Relaxed crystal structures

Y2Zr2O7 (Fd-3m), relaxed in r2SCAN+rVV10:
{"group": "Fd-3m", "origin": 2, "cell": {"a": 10.466}, "sites": [["Y", "16c", 0, 0, 0], ["Zr", "16d", 0.5, 0.5, 0.5], ["O", "8a", 0.125, 0.125, 0.125], ["O", "48f", 0.4095, 0.125, 0.125]]}

Ba2Sr2O(O2)3 (P4/mmm), relaxed in r2SCAN+rVV10:
{"group": "P4/mmm", "cell": {"a": 3.695, "c": 12.843}, "sites": [["Sr", "1a", 0, 0, 0], ["Sr", "1b", 0, 0, 0.5], ["Ba", "2h", 0.5, 0.5, 0.2363], ["O", "1c", 0.5, 0.5, 0], ["O", "2g", 0, 0, 0.1857], ["O", "2g", 0, 0, 0.2999], ["O", "2h", 0.5, 0.5, 0.4421]]}

Ba2Sr2O(O2)3 (P4/m), relaxed in r2SCAN+rVV10:
{"group": "P4/m", "cell": {"a": 8.44, "c": 5.157}, "sites": [["Sr", "1b", 0, 0, 0.5], ["Sr", "1d", 0.5, 0.5, 0.5], ["Sr", "2f", 0, 0.5, 0.5], ["Ba", "4j", 0.2319, 0.7257, 0], ["O", "1a", 0, 0, 0], ["O", "1c", 0.5, 0.5, 0], ["O", "4j", 0.0611, 0.439, 0], ["O", "4k", 0.1563, 0.7441, 0.5], ["O", "4k", 0.3321, 0.7466, 0.5]]}

Ba2Sr2O(O2)3 (Pmma), relaxed in r2SCAN+rVV10:
{"group": "Pmma", "cell": {"a": 16.116, "b": 5.229, "c": 4.128}, "sites": [["Sr", "2b", 0, 0.5, 0], ["Sr", "2f", 0.25, 0.5, 0.2171], ["Ba", "4i", 0.1313, 0, 0.6328], ["O", "2e", 0.25, 0, 0.184], ["O", "4i", 0.0268, 0, 0.145], ["O", "4j", 0.0967, 0.5, 0.4854], ["O", "4j", 0.1563, 0.5, 0.7562]]}

Ra2Ba2O(O2)3 (Pmma), relaxed in r2SCAN+rVV10:
{"group": "Pmma", "cell": {"a": 16.833, "b": 5.481, "c": 4.299}, "sites": [["Ba", "2b", 0, 0.5, 0], ["Ba", "2f", 0.25, 0.5, 0.2009], ["Ra", "4i", 0.1304, 0, 0.6196], ["O", "2e", 0.25, 0, 0.1666], ["O", "4i", 0.0264, 0, 0.1377], ["O", "4j", 0.0982, 0.5, 0.4765], ["O", "4j", 0.1541, 0.5, 0.7396]]}

Ra2Ba2O(O2)3 (Cmmm), relaxed in r2SCAN+rVV10:
{"group": "Cmmm", "cell": {"a": 11.546, "b": 13.042, "c": 5.425}, "sites": [["Ra", "4g", 0.2266, 0, 0], ["Ra", "4i", 0, 0.2663, 0], ["Ba", "2c", 0.5, 0, 0.5], ["Ba", "2d", 0, 0, 0.5], ["Ba", "4f", 0.25, 0.25, 0.5], ["O", "4e", 0.25, 0.25, 0], ["O", "4g", 0.4378, 0, 0], ["O", "4i", 0, 0.0568, 0], ["O", "4j", 0, 0.1985, 0.5], ["O", "4j", 0, 0.3107, 0.5], ["O", "8q", 0.2426, 0.0561, 0.5]]}

Ba2Ta2O7 (I4/mmm), relaxed in r2SCAN+rVV10:
{"group": "I4/mmm", "cell": {"a": 3.973, "c": 21.441}, "sites": [["Ba", "4e", 0, 0, 0.3147], ["Ta", "4e", 0, 0, 0.089], ["O", "2a", 0, 0, 0], ["O", "4e", 0, 0, 0.1861], ["O", "8g", 0, 0.5, 0.0969]]}

Ra2Ba2O(O2)3 (Pmma), relaxed in r2SCAN+rVV10:
{"group": "Pmma", "cell": {"a": 17.103, "b": 5.426, "c": 4.419}, "sites": [["Ra", "2b", 0, 0.5, 0], ["Ra", "2f", 0.25, 0.5, 0.202], ["Ba", "4i", 0.1241, 0, 0.5993], ["O", "2e", 0.25, 0, 0.2891], ["O", "4i", 0.0292, 0, 0.1237], ["O", "4j", 0.0977, 0.5, 0.477], ["O", "4j", 0.1523, 0.5, 0.7354]]}

Ra2Ba2O(O2)3 (Pmma), relaxed in r2SCANh:
{"group": "Pmma", "cell": {"a": 17.202, "b": 5.433, "c": 4.453}, "sites": [["Ra", "2b", 0, 0.5, 0], ["Ra", "2f", 0.25, 0.5, 0.2037], ["Ba", "4i", 0.1234, 0, 0.5956], ["O", "2e", 0.25, 0, 0.3045], ["O", "4i", 0.0294, 0, 0.1198], ["O", "4j", 0.098, 0.5, 0.4795], ["O", "4j", 0.1516, 0.5, 0.7356]]}

Ba2Sr2O(O2)3 (Pmma), relaxed in r2SCAN+rVV10:
{"group": "Pmma", "cell": {"a": 16.518, "b": 5.122, "c": 4.328}, "sites": [["Ba", "2b", 0, 0.5, 0], ["Ba", "2f", 0.25, 0.5, 0.2204], ["Sr", "4i", 0.1217, 0, 0.6002], ["O", "2e", 0.25, 0, 0.3503], ["O", "4i", 0.034, 0, 0.1127], ["O", "4j", 0.0962, 0.5, 0.4856], ["O", "4j", 0.152, 0.5, 0.7523]]}

Ra2Ba2O(O2)3 (P4/nmm), relaxed in r2SCAN+rVV10:
{"group": "P4/nmm", "origin": 2, "cell": {"a": 3.882, "c": 26.359}, "sites": [["Ba", "2c", 0.25, 0.25, 0.0506], ["Ba", "2c", 0.25, 0.25, 0.5641], ["Ra", "2c", 0.25, 0.25, 0.3061], ["Ra", "2c", 0.25, 0.25, 0.8273], ["O", "2c", 0.25, 0.25, 0.147], ["O", "2c", 0.25, 0.25, 0.2029], ["O", "2c", 0.25, 0.25, 0.4084], ["O", "2c", 0.25, 0.25, 0.4645], ["O", "2c", 0.25, 0.25, 0.6657], ["O", "2c", 0.25, 0.25, 0.7222], ["O", "2c", 0.25, 0.25, 0.9475]]}

Ra2Ba2O(O2)3 (P2/m), relaxed in r2SCAN+rVV10:
{"group": "P2/m", "cell": {"a": 8.595, "b": 5.474, "c": 4.325, "beta": 101.36}, "sites": [["Ba", "1b", 0, 0.5, 0], ["Ba", "1e", 0.5, 0.5, 0], ["Ra", "2m", 0.2592, 0, 0.4872], ["O", "1d", 0.5, 0, 0], ["O", "2m", 0.0535, 0, 0.8853], ["O", "2n", 0.1964, 0.5, 0.6016], ["O", "2n", 0.3074, 0.5, 0.3822]]}

Ra2Ba2O(O2)3 (C2/m), relaxed in r2SCAN+rVV10:
{"group": "C2/m", "cell": {"a": 13.348, "b": 3.874, "c": 7.727, "beta": 90.18}, "sites": [["Ba", "4i", 0.6226, 0, 0.8769], ["Ra", "4i", 0.1241, 0, 0.3634], ["O", "2a", 0, 0, 0], ["O", "4i", 0.2229, 0, 0.6713], ["O", "4i", 0.2775, 0, 0.8374], ["O", "4i", 0.4713, 0, 0.4184]]}
